Relaxed point defects in Hf4ZrN5 (I4/m)

Each is one defect in a periodic cell, named by the atoms that it adds and removes. Nearby atoms may have rearranged, and its site needn't be the most stable one. Unless it was free, the lattice is the bulk crystal's, which may come from another functional.

Sn in place of one Hf atom (Hf31N40SnZr8), relaxed in r2SCAN:
80
Lattice="-7.1798 7.1798 0 7.1798 0 9.0657 14.3596 14.3596 18.1314" pbc="T T T"
N -1.387 4.316 2.268
Hf -5.01 7.898 2.294
N 3.584 3.588 4.539
N 0.734 4.981 4.54
N -2.192 6.456 4.532
Hf -2.85 8.62 4.538
Hf 1.439 2.862 4.582
N 4.311 1.396 6.805
Zr 3.607 3.597 6.796
Hf 0.73 5.042 6.796
N 2.865 5.78 6.804
N 0.005 7.19 6.802
Hf 2.17 7.898 6.773
Hf -0.746 9.323 6.773
N -1.387 11.496 6.8
N 6.449 2.188 9.067
Hf 5.714 4.337 9.067
Hf 2.888 5.697 9.067
N 4.986 6.456 9.067
N 2.194 7.89 9.067
Hf 4.358 8.602 9.067
Sn 1.446 10.044 9.067
N 0.733 12.175 9.067
Hf 5.031 6.448 11.323
N 7.184 7.19 11.33
N 4.313 8.579 11.333
Hf 6.436 9.33 11.338
N 5.799 11.498 11.331
N 2.86 12.962 11.331
Hf 2.16 15.081 11.34
N 8.577 2.862 11.352
Hf 7.9 5.046 11.36
Zr 3.614 10.789 11.358
Hf 10.042 5.748 13.602
Zr 7.184 7.176 13.596
N 9.374 7.916 13.597
N 6.464 9.378 13.592
Hf 8.619 10.041 13.552
N 10.764 10.768 13.594
Hf 5.739 11.504 13.595
N 7.913 12.161 13.594
N 4.988 13.636 13.602
Zr 7.184 14.356 13.603
Hf 4.33 15.8 13.596
N 8.577 10.042 15.847
Zr 10.794 10.789 15.841
Hf 7.9 12.226 15.84
Hf 12.211 6.448 15.877
N 11.493 8.579 15.866
N 10.04 12.962 15.868
N 7.184 14.37 15.869
Hf 9.339 15.081 15.859
Hf 6.436 16.51 15.861
N 5.799 18.678 15.869
Zr 14.336 7.218 18.133
N 13.636 9.397 18.132
N 10.783 10.775 18.132
Hf 12.966 11.53 18.133
Hf 10.062 12.954 18.133
N 12.167 13.642 18.133
Zr 14.341 14.32 18.133
N 9.355 15.088 18.132
Hf 11.466 15.78 18.133
Hf 8.617 17.219 18.132
N 10.772 17.928 18.132
N 7.934 19.346 18.132
N 15.758 10.043 20.387
Hf 15.09 12.221 20.403
Hf 12.209 13.627 20.392
N 14.365 14.37 20.398
N 11.491 15.756 20.394
Hf 13.614 16.503 20.426
Zr 10.787 17.956 20.404
N 10.045 20.139 20.395
Hf 17.222 12.928 22.663
N 16.554 15.096 22.668
N 13.644 16.557 22.673
Hf 12.919 18.684 22.67
Hf 19.389 13.627 24.939
N 15.758 17.222 24.944

Sn in place of one Zr atom (Hf32N40SnZr7), relaxed in r2SCAN:
80
Lattice="-7.1798 7.1798 0 7.1798 0 9.0657 14.3596 14.3596 18.1314" pbc="T T T"
N -1.381 4.331 2.262
Hf -4.996 7.939 2.301
Hf 1.443 2.867 4.538
N 0.724 4.997 4.531
N -2.182 6.461 4.53
Hf -2.862 8.622 4.53
N 4.329 1.386 6.806
Zr 3.593 3.591 6.809
Hf 0.76 5.001 6.768
N 2.857 5.797 6.806
N 0.003 7.182 6.841
Hf 2.184 7.939 6.768
Hf -0.755 9.362 6.767
N -1.381 11.511 6.806
N 6.471 2.15 9.067
N 3.594 3.592 9.066
Hf 5.722 4.352 9.067
Hf 2.91 5.705 9.067
N 4.991 6.477 9.067
Sn 0.003 7.182 9.067
N 2.154 7.894 9.067
Hf 4.354 8.642 9.067
Hf 1.479 10.088 9.066
N 3.592 10.77 9.067
N 0.708 12.17 9.067
N 8.567 2.856 11.327
Hf 7.932 5.016 11.349
Hf 5.017 6.433 11.348
N 7.183 7.181 11.322
N 4.332 8.565 11.328
Hf 6.434 9.348 11.349
Zr 3.594 10.772 11.324
N 5.799 11.507 11.328
N 2.853 12.978 11.328
Hf 2.169 15.11 11.349
Hf 10.048 5.742 13.595
Zr 7.183 7.182 13.563
N 9.368 7.902 13.596
N 6.462 9.367 13.596
Hf 8.623 10.047 13.596
N 3.593 10.771 13.599
Hf 5.743 11.496 13.604
N 7.904 12.177 13.603
N 4.998 13.64 13.603
Zr 7.182 14.361 13.636
Hf 4.318 15.801 13.604
Hf 12.196 6.433 15.851
N 11.513 8.565 15.871
N 8.567 10.036 15.872
Zr 10.774 10.772 15.876
Hf 7.932 12.196 15.851
N 10.033 12.978 15.871
N 7.182 14.361 15.878
Hf 9.349 15.11 15.851
Hf 6.434 16.528 15.851
N 5.799 18.687 15.871
N 13.658 9.374 18.132
Hf 12.886 11.454 18.132
Hf 10.012 12.9 18.132
N 12.216 13.65 18.133
Zr 7.183 14.362 18.132
N 9.375 15.066 18.132
Hf 11.456 15.838 18.133
Hf 8.644 17.19 18.133
N 7.894 19.392 18.133
N 15.746 10.032 20.394
Hf 15.12 12.18 20.431
Hf 12.182 13.603 20.432
N 14.362 14.362 20.36
N 11.509 15.745 20.393
Hf 13.605 16.542 20.432
Zr 10.772 17.951 20.389
N 10.037 20.157 20.394
Hf 17.228 12.922 22.67
N 16.548 15.082 22.669
N 13.642 16.546 22.669
N 10.773 17.951 22.665
Hf 12.923 18.676 22.661
Hf 19.362 13.603 24.899
N 15.746 17.211 24.937

Sn in place of one N atom (Hf32N39SnZr8), relaxed in r2SCAN:
80
Lattice="-7.1798 7.1798 0 7.1798 0 9.0657 14.3596 14.3596 18.1314" pbc="T T T"
N -1.423 4.444 2.266
Hf -4.796 8.071 2.266
Hf 1.413 2.839 4.52
N 3.59 3.59 4.543
N 0.708 4.972 4.524
N -2.208 6.472 4.524
Hf -2.828 8.636 4.547
N 0 7.18 6.683
N 4.323 1.396 6.804
Zr 3.59 3.59 6.799
Hf 0.745 5.009 6.773
N 2.856 5.784 6.804
Hf 2.171 7.925 6.773
Hf -0.745 9.351 6.773
N -1.396 11.503 6.795
Zr 0 7.18 8.809
N 6.428 2.231 9.024
N 2.231 7.932 9.024
N 3.59 3.59 9.056
Hf 5.723 4.352 9.051
Hf 2.839 5.767 9.079
N 4.972 6.472 9.074
Zr 7.18 7.18 9.08
Hf 4.352 8.636 9.051
Hf 1.413 10.019 9.079
N 0.708 12.151 9.074
N 8.546 2.914 11.332
Hf 7.903 5.022 11.332
Hf 5.022 6.457 11.332
N 7.18 7.18 11.332
N 4.444 8.603 11.332
Hf 6.457 9.337 11.332
Zr 3.59 10.77 11.332
N 5.813 11.446 11.332
N 2.736 12.936 11.332
Hf 2.157 15.083 11.332
Hf 10.008 5.723 13.613
Zr 7.18 7.18 13.584
N 9.388 7.888 13.59
N 6.472 9.388 13.59
Hf 8.636 10.008 13.613
N 10.77 10.77 13.609
Hf 5.767 11.52 13.585
N 7.932 12.128 13.64
N 4.949 13.608 13.64
Hf 4.341 15.773 13.585
Zr 7.18 14.36 13.856
Hf 12.189 6.435 15.891
N 11.503 8.575 15.86
N 8.575 10.036 15.87
Zr 10.77 10.77 15.865
Hf 7.925 12.189 15.891
N 10.036 12.964 15.86
Hf 9.351 15.105 15.891
Hf 6.435 16.53 15.891
N 5.784 18.683 15.87
N 7.18 14.36 15.981
N 13.652 9.388 18.14
N 10.77 10.77 18.121
Hf 12.946 11.52 18.145
Hf 10.008 12.903 18.117
N 12.128 13.608 18.09
N 9.388 15.068 18.14
Hf 11.52 15.773 18.145
Hf 8.636 17.188 18.117
N 7.932 19.308 18.09
N 15.783 9.916 20.398
Hf 15.251 11.976 20.398
Hf 11.976 13.468 20.398
Sn 14.36 14.36 20.398
N 11.446 15.726 20.398
Hf 13.468 16.743 20.398
Zr 10.77 17.949 20.398
N 10.093 20.173 20.398
Hf 17.199 12.946 22.651
N 16.591 15.111 22.706
N 13.608 16.591 22.706
Hf 12.903 18.711 22.679
Hf 19.369 13.615 24.905
N 15.755 17.216 24.926
